Relaxed crystal structures

Ca3InSbTe3 (Pm-3m), relaxed in r2SCAN+rVV10:
{"group": "Pm-3m", "cell": {"a": 6.296}, "sites": [["In", "1a", 0, 0, 0], ["Sb", "1b", 0.5, 0.5, 0.5], ["Ca", "3c", 0, 0.5, 0.5], ["Te", "3d", 0.5, 0, 0]]}

HgInSbTe (R3m), relaxed in r2SCAN+rVV10:
{"group": "R3m", "cell": {"a": 4.676, "c": 22.362}, "sites": [["Hg", "3a", 0, 0, 0], ["Sb", "3a", 0, 0, 0.3458], ["In", "3a", 0, 0, 0.47], ["Te", "3a", 0, 0, 0.8563]]}

CdInSbTe (R3m), relaxed in r2SCAN+rVV10:
{"group": "R3m", "cell": {"a": 4.671, "c": 22.302}, "sites": [["Cd", "3a", 0, 0, 0], ["Sb", "3a", 0, 0, 0.3537], ["In", "3a", 0, 0, 0.4767], ["Te", "3a", 0, 0, 0.8643]]}

ZnIn2Sb2Te (P3m1), relaxed in r2SCAN+rVV10:
{"group": "P3m1", "cell": {"a": 4.509, "c": 11.118}, "sites": [["Zn", "1a", 0, 0, 0], ["Sb", "1b", "1/3", "2/3", 0.0256], ["In", "1b", "1/3", "2/3", 0.2755], ["Sb", "1c", "2/3", "1/3", 0.3705], ["In", "1c", "2/3", "1/3", 0.6189], ["Te", "1a", 0, 0, 0.7327]]}

ZnInSbTe (P3m1), relaxed in r2SCAN+rVV10:
{"group": "P3m1", "cell": {"a": 4.441, "c": 7.388}, "sites": [["Zn", "1a", 0, 0, 0], ["Sb", "1b", "1/3", "2/3", 0.0516], ["In", "1b", "1/3", "2/3", 0.4239], ["Te", "1a", 0, 0, 0.6067]]}

ZnInSbPo (R3m), relaxed in r2SCAN+rVV10:
{"group": "R3m", "cell": {"a": 4.492, "c": 22.482}, "sites": [["Zn", "3a", 0, 0, 0], ["Sb", "3a", 0, 0, 0.346], ["In", "3a", 0, 0, 0.4689], ["Po", "3a", 0, 0, 0.8654]]}

ZnInSbTe (P3m1), relaxed in r2SCAN:
{"group": "P3m1", "cell": {"a": 4.466, "c": 7.448}, "sites": [["Zn", "1a", 0, 0, 0], ["Sb", "1b", "1/3", "2/3", 0.0514], ["In", "1b", "1/3", "2/3", 0.4223], ["Te", "1a", 0, 0, 0.6035]]}

ZnInSbTe (R-3m), relaxed in r2SCAN+rVV10:
{"group": "R-3m", "cell": {"a": 4.449, "c": 44.585}, "sites": [["Zn", "6c", 0, 0, 0.2925], ["In", "6c", 0, 0, 0.4684], ["Sb", "6c", 0, 0, 0.0315], ["Te", "6c", 0, 0, 0.2277]]}
